Relaxed crystal structures

YbCuPb (P63/mmc), relaxed in r2SCAN:
{"group": "P6_3/mmc", "cell": {"a": 4.627, "c": 7.272}, "sites": [["Yb", "2a", 0, 0, 0], ["Cu", "2c", "1/3", "2/3", 0.25], ["Pb", "2d", "1/3", "2/3", 0.75]]}

BaZnPb (P63/mmc), relaxed in r2SCAN:
{"group": "P6_3/mmc", "cell": {"a": 4.803, "c": 9.914}, "sites": [["Ba", "2a", 0, 0, 0], ["Zn", "2c", "1/3", "2/3", 0.25], ["Pb", "2d", "1/3", "2/3", 0.75]]}

CsPbSn (P1), relaxed in r2SCAN:
{"group": "P1", "cell": {"a": 9.216, "b": 9.385, "c": 9.433, "alpha": 106.06, "beta": 112.3, "gamma": 117.17}, "sites": [["Sn", "1a", 0.809, 0.635, 0.622], ["Sn", "1a", 0.6308, 0.7533, 0.3387], ["Sn", "1a", 0.6879, 0.8822, 0.6928], ["Sn", "1a", 0.6312, 0.4192, 0.2291], ["Pb", "1a", 0.3819, 0.4714, 0.5797], ["Pb", "1a", 0.2564, 0.6158, 0.3279], ["Pb", "1a", 0.4771, 0.2069, 0.4084], ["Pb", "1a", 0.209, 0.2429, 0.1225], ["Cs", "1a", -0.1123, 0.7084, 0.0611], ["Cs", "1a", 0.0681, 0.4019, 0.7934], ["Cs", "1a", 0.7833, 0.1103, 0.1753], ["Cs", "1a", 0.2602, 0.0082, 0.6725]]}

CsPbSn (C2), relaxed in r2SCAN:
{"group": "I2", "cell": {"a": 10.364, "b": 9.647, "c": 11.401, "beta": 93.76}, "sites": [["Sn", "4c", 0.1669, 0.159, -0.0163], ["Sn", "4c", 0.0296, 0.1256, 0.211], ["Pb", "4c", 0.1184, 0.8483, 0.1158], ["Pb", "4c", 0.8247, 0.8905, 0.1531], ["Cs", "4c", 0.4551, 1.0239, 0.1884], ["Cs", "4c", 0.2047, 0.0329, 0.5212]]}

CsPbSn (I-4), relaxed in r2SCAN:
{"group": "I-4", "cell": {"a": 10.553, "c": 10.394}, "sites": [["Cs", "8g", 0.4179, 0.2179, 0.9425], ["Sn", "8g", 0.1367, 0.9493, 0.2133], ["Pb", "8g", 0.0745, 0.1951, 0.0773]]}

SrCaPb (Pnma), relaxed in HSE06:
{"group": "Pnma", "cell": {"a": 8.525, "b": 5.228, "c": 9.685}, "sites": [["Sr", "4c", 0.021, 0.25, 0.682], ["Ca", "4c", 0.1487, 0.25, 0.071], ["Pb", "4c", 0.7645, 0.25, 0.1081]]}
